Relaxed surfaces of TbTaO4 (P2/c)

Miller indices refer to the conventional cell with roughly a = 5.1 Å, b = 5.5 Å, c = 5.3 Å, beta = 96.6°. A slab's termination, or an adsorbate's site, needn't be the most stable one. Unless it was free, the lattice is the bulk crystal's, which may come from another functional.

A (010) slab (16 O, 4 Ta and 4 Tb atoms), relaxed in r2SCAN:
24
Lattice="5.1297 0 0 -0.6095 5.2884 0 0 0 25.3892" pbc="T T F"
O 1.134 2.885 7.679
O 3.081 5.047 7.679
Tb -0.152 1.322 8.615
Ta 2.108 3.966 8.795
O 3.478 2.716 9.532
O 0.737 5.216 9.532
O 3.739 0.053 10.347
O 1.086 2.591 10.347
Ta 2.412 1.322 11.033
Tb -0.457 3.966 11.393
O 1.241 0.499 12.214
O 3.584 2.146 12.214
O 0.936 3.143 13.175
O 3.279 4.79 13.175
Tb -0.152 1.322 13.996
Ta 2.108 3.966 14.357
O 3.434 2.697 15.042
O 0.781 5.235 15.042
O 3.783 0.072 15.857
O 1.042 2.572 15.857
Ta 2.412 1.322 16.594
Tb -0.457 3.966 16.774
O 1.439 0.241 17.71
O 3.386 2.403 17.71

A (11-1) slab (32 O, 8 Ta and 8 Tb atoms), relaxed in r2SCAN:
48
Lattice="6.9569 0 0 -3.3329 6.7112 0 0 0 27.0598" pbc="T T F"
O 0.632 4.032 7.607
O 2.99 1.24 7.908
O 4.495 3.642 8.023
O 5.792 0.79 8.349
Tb 0.944 1.636 8.731
Ta -0.697 4.683 8.726
O -2.106 6.066 8.702
Tb 2.727 5.165 8.803
Ta 4.356 1.933 8.87
O 0.621 5.618 9.703
O -0.747 3.099 9.785
O 2.586 3.054 9.826
O 4.266 1.485 10.828
O 0.895 1.295 11.001
O 3.051 5.651 11.029
Ta 2.569 2.534 11.73
O -1.216 5.16 11.702
Tb 0.916 6.082 11.892
Tb -0.912 2.824 12.022
Ta -2.556 6.38 12.115
O 1.207 3.736 12.159
O 2.465 0.865 12.826
O 3.934 3.301 12.765
O 5.999 0.718 13.013
O -2.666 5.907 14.047
O 0.868 5.761 14.234
O -0.601 3.325 14.295
Ta 5.888 0.246 14.945
O 2.126 2.89 14.901
Tb 4.245 3.802 15.037
Tb 2.417 0.544 15.168
Ta 0.764 4.092 15.33
O 4.548 1.466 15.357
O 0.282 0.975 16.031
O 2.438 5.331 16.059
O -0.933 5.14 16.232
O 0.747 3.572 17.233
O 4.08 3.526 17.275
O 2.712 1.007 17.357
Ta -1.023 4.693 18.189
Tb 0.606 1.461 18.257
Ta 4.03 1.943 18.333
Tb 2.389 4.99 18.329
O 5.439 0.56 18.358
O -2.46 5.836 18.71
O -1.162 2.983 19.037
O 0.343 5.385 19.151
O 2.701 2.594 19.453
